Relaxed surfaces of NbV7S14 (P-3)

Miller indices refer to the conventional cell with roughly a = 8.6 Å, c = 5.9 Å. A slab's termination, or an adsorbate's site, needn't be the most stable one. Unless it was free, the lattice is the bulk crystal's, which may come from another functional.

A (0001) slab (2 Nb, 28 S and 14 V atoms, net moment 17.8 μB), relaxed in RPBE with the first 22 atoms held:
44
Lattice="8.9732 0 0 4.4874 7.7696 0 0 0 25.3404" pbc="T T F"
V 0 0 10.413
V 5.57 1.152 10.417
V 2.701 2.372 10.417
V 8.269 3.523 10.408
V 5.192 4.247 10.418
V 10.76 5.399 10.408
V 7.891 6.619 10.408
S 3.792 0.753 11.807
S 9.619 1.851 11.832
S 6.426 2.907 11.806
S 3.244 4.111 11.806
S 5.768 6.287 11.832
S 11.536 7.403 11.832
S 8.974 5.18 11.905
Nb 0 0.001 13.436
S 1.925 0.368 15.039
S 7.693 1.484 15.039
S 4.487 2.591 14.966
S 3.842 5.92 15.039
S 10.218 3.66 15.065
S 7.035 4.864 15.065
S 9.669 7.018 15.064
Nb 0 0.001 7.999
S 2.075 0.4 8.928
S 7.59 1.598 8.927
S 4.487 2.591 8.897
S 3.795 5.775 8.928
S 10.203 3.644 8.995
S 7.029 4.884 8.995
S 9.689 7.013 8.994
V 8.299 3.515 16.449
V 10.751 5.43 16.447
V 5.528 1.127 16.473
V 2.7 2.416 16.468
V 5.23 4.225 16.472
V 7.874 6.589 16.453
V 8.965 0.036 16.708
S 9.652 1.896 17.791
S 5.778 6.254 17.752
S 11.49 7.412 17.773
S 3.768 0.75 17.872
S 6.438 2.89 17.871
S 3.254 4.132 17.869
S 8.974 5.179 17.973

A (0001) slab (2 Nb, 28 S and 14 V atoms, net moment 17.8 μB), relaxed in RPBE with the first 23 atoms held:
44
Lattice="8.9732 0 0 4.4874 7.7696 0 0 0 25.3404" pbc="T T F"
Nb 0 0.001 6.749
S 4.487 2.591 7.647
S 2.075 0.4 7.678
S 7.59 1.598 7.677
S 10.203 3.644 7.745
S 7.029 4.884 7.745
S 3.795 5.775 7.678
S 9.689 7.013 7.744
V 0 0 9.163
V 5.57 1.152 9.167
V 2.701 2.372 9.167
V 8.269 3.523 9.158
V 5.192 4.247 9.168
V 10.76 5.399 9.158
V 7.891 6.619 9.158
S 3.792 0.753 10.557
S 9.619 1.851 10.582
S 6.426 2.907 10.556
S 3.244 4.111 10.556
S 5.768 6.287 10.582
S 11.536 7.403 10.582
S 8.974 5.18 10.655
Nb 0 0.001 12.186
S 4.485 2.598 13.593
S 10.244 3.705 13.666
S 7.053 4.824 13.665
S 9.616 7.031 13.662
S 1.89 0.383 13.756
S 7.705 1.462 13.758
S 3.857 5.954 13.754
V 5.505 1.117 15.102
V 2.696 2.452 15.102
V 8.326 3.518 15.082
V 5.254 4.221 15.104
V 10.737 5.465 15.078
V 7.851 6.577 15.083
V 8.968 0.035 15.434
S 5.79 6.232 16.425
S 11.459 7.42 16.439
S 3.754 0.756 16.5
S 9.666 1.926 16.457
S 6.444 2.886 16.5
S 3.256 4.153 16.498
S 8.971 5.188 16.608

A (0001) slab (2 Nb, 28 S and 14 V atoms, net moment 17.6 μB), relaxed in RPBE with the first 29 atoms held:
44
Lattice="8.9732 0 0 4.4874 7.7696 0 0 0 25.3404" pbc="T T F"
S 8.974 5.179 6.117
S 3.768 0.75 6.218
S 6.438 2.89 6.219
S 3.254 4.132 6.222
S 9.652 1.896 6.3
S 5.778 6.254 6.339
S 11.49 7.412 6.318
V 8.965 0.036 7.382
V 5.528 1.127 7.617
V 2.7 2.416 7.622
V 8.299 3.515 7.641
V 5.23 4.225 7.619
V 10.751 5.43 7.644
V 7.874 6.589 7.637
S 10.218 3.66 9.025
S 7.035 4.864 9.025
S 9.669 7.018 9.026
S 1.925 0.368 9.051
S 7.693 1.484 9.051
S 4.487 2.591 9.124
S 3.842 5.92 9.051
Nb 0 0.001 10.655
S 8.974 5.18 12.186
S 3.792 0.753 12.284
S 9.619 1.851 12.259
S 6.426 2.907 12.284
S 3.244 4.111 12.285
S 5.768 6.287 12.259
S 11.536 7.403 12.258
V 0 0.001 13.727
V 5.548 1.157 13.651
V 2.715 2.388 13.652
V 8.267 3.551 13.672
V 5.198 4.226 13.651
V 10.738 5.383 13.671
V 7.917 6.607 13.671
S 10.202 3.639 15.085
S 7.024 4.888 15.085
S 9.695 7.015 15.085
S 2.073 0.396 15.162
S 7.595 1.598 15.162
S 4.487 2.591 15.186
S 3.793 5.778 15.162
Nb 0 0.001 16.112

A (0001) slab with H added as an adsorbate (1 H, 2 Nb, 28 S and 14 V atoms, net moment 17.4 μB), relaxed in RPBE with the first 29 atoms held:
45
Lattice="4.4857 -7.7696 0 4.4874 7.7696 0 0 0 25.3404" pbc="T T F"
S 4.487 -2.591 6.117
S 3.768 0.75 6.218
S 6.438 2.89 6.219
S 3.254 4.132 6.222
S 5.165 -5.873 6.3
S 1.29 -1.516 6.339
S 7.002 -0.358 6.318
V 4.477 -7.733 7.382
V 3.811 -4.254 7.641
V 6.264 -2.34 7.644
V 3.386 -1.18 7.637
V 5.528 1.127 7.617
V 2.7 2.416 7.622
V 5.23 4.225 7.619
S 5.73 -4.11 9.025
S 2.548 -2.905 9.025
S 5.182 -0.752 9.026
S 1.925 0.368 9.051
S 7.693 1.484 9.051
S 4.487 2.591 9.124
S 3.842 5.92 9.051
Nb 0 0.001 10.655
S 4.486 -2.589 12.186
S 5.131 -5.919 12.259
S 1.281 -1.483 12.259
S 7.048 -0.366 12.258
S 3.792 0.753 12.284
S 6.426 2.907 12.284
S 3.244 4.111 12.285
V 8.96 0.016 13.649
V 2.707 2.393 13.649
V 3.794 -4.241 13.676
V 6.245 -2.373 13.672
V 3.428 -1.169 13.669
V 5.558 1.144 13.652
V 5.207 4.217 13.654
S 5.726 -4.119 15.087
S 2.545 -2.899 15.08
S 5.195 -0.757 15.089
S 7.647 1.538 15.127
S 2.034 0.388 15.184
S 4.49 2.585 15.178
S 3.803 5.815 15.179
Nb 0.011 -0.013 16.249
H 8.393 0.694 17.813

A (0001) slab with H added as an adsorbate (1 H, 2 Nb, 28 S and 14 V atoms, net moment 18.5 μB), relaxed in RPBE with the first 23 atoms held:
45
Lattice="4.4857 -7.7696 0 4.4874 7.7696 0 0 0 25.3404" pbc="T T F"
Nb 0 0.001 6.749
S 4.487 2.591 7.647
S 5.716 -4.125 7.745
S 2.541 -2.886 7.745
S 5.202 -0.757 7.744
S 2.075 0.4 7.678
S 7.59 1.598 7.677
S 3.795 5.775 7.678
V 3.782 -4.246 9.158
V 6.273 -2.371 9.158
V 3.404 -1.151 9.158
V 0 0 9.163
V 5.57 1.152 9.167
V 2.701 2.372 9.167
V 5.192 4.247 9.168
S 5.131 -5.919 10.582
S 1.281 -1.483 10.582
S 7.048 -0.366 10.582
S 3.792 0.753 10.557
S 6.426 2.907 10.556
S 3.244 4.111 10.556
S 4.486 -2.589 10.655
Nb 0 0.001 12.186
S 5.724 -4.028 13.731
S 5.123 -0.716 13.724
S 7.595 1.592 13.687
S 4.436 2.59 13.68
S 2.52 -2.895 13.817
S 1.844 0.398 13.848
S 3.835 6.009 13.844
V 3.821 -4.26 15.18
V 6.238 -2.282 15.162
V 3.434 -1.161 15.179
V 8.744 0.316 15.201
V 5.544 1.122 15.221
V 2.618 2.46 15.167
V 5.16 4.17 15.184
S 1.232 -1.447 16.338
S 5.122 -5.816 16.548
S 6.959 -0.335 16.523
S 3.727 0.772 16.57
S 6.404 2.914 16.604
S 3.219 4.162 16.584
S 4.473 -2.558 16.703
H 1.274 -1.492 17.695

A (0001) slab (2 Nb, 28 S and 14 V atoms, net moment 17.8 μB), relaxed in RPBE with the first 23 atoms held:
44
Lattice="4.4857 -7.7696 0 4.4874 7.7696 0 0 0 25.3404" pbc="T T F"
Nb 0 0.001 6.749
S 4.487 2.591 7.647
S 5.716 -4.125 7.745
S 2.541 -2.886 7.745
S 5.202 -0.757 7.744
S 2.075 0.4 7.678
S 7.59 1.598 7.677
S 3.795 5.775 7.678
V 3.782 -4.246 9.158
V 6.273 -2.371 9.158
V 3.404 -1.151 9.158
V 0 0 9.163
V 5.57 1.152 9.167
V 2.701 2.372 9.167
V 5.192 4.247 9.168
S 5.131 -5.919 10.582
S 1.281 -1.483 10.582
S 7.048 -0.366 10.582
S 3.792 0.753 10.557
S 6.426 2.907 10.556
S 3.244 4.111 10.556
S 4.486 -2.589 10.655
Nb 0 0.001 12.186
S 5.71 -4.028 13.731
S 2.521 -2.941 13.734
S 5.028 -0.711 13.692
S 7.59 1.542 13.711
S 4.441 2.646 13.689
S 1.82 0.436 13.76
S 3.768 6.017 13.755
V 6.197 -2.223 15.103
V 3.795 -4.267 15.162
V 3.284 -1.201 15.171
V 5.49 1.082 15.168
V 2.647 2.501 15.164
V 5.218 4.27 15.206
V 8.71 0.25 15.288
S 1.181 -1.424 16.314
S 5.129 -5.822 16.514
S 3.679 0.775 16.529
S 3.202 4.207 16.547
S 6.901 -0.326 16.551
S 6.388 2.912 16.57
S 4.434 -2.557 16.661
